Relaxed crystal structures

DyRh3Si2 (P6/mmm), relaxed in r2SCAN:
{"group": "P6/mmm", "cell": {"a": 5.486, "c": 3.638}, "sites": [["Dy", "1a", 0, 0, 0], ["Rh", "3g", 0.5, 0, 0.5], ["Si", "2c", "1/3", "2/3", 0]]}

AcRh3Sn2 (P6/mmm), relaxed in r2SCAN:
{"group": "P6/mmm", "cell": {"a": 5.945, "c": 4.049}, "sites": [["Ac", "1a", 0, 0, 0], ["Rh", "3g", 0.5, 0, 0.5], ["Sn", "2c", "1/3", "2/3", 0]]}

BaRh3Pb2 (P6/mmm), relaxed in r2SCAN:
{"group": "P6/mmm", "cell": {"a": 6.117, "c": 4.119}, "sites": [["Ba", "1a", 0, 0, 0], ["Rh", "3g", 0.5, 0, 0.5], ["Pb", "2c", "1/3", "2/3", 0]]}

LaRh3Pb2 (P6/mmm), relaxed in r2SCAN:
{"group": "P6/mmm", "cell": {"a": 5.925, "c": 4.182}, "sites": [["La", "1a", 0, 0, 0], ["Rh", "3g", 0.5, 0, 0.5], ["Pb", "2c", "1/3", "2/3", 0]]}
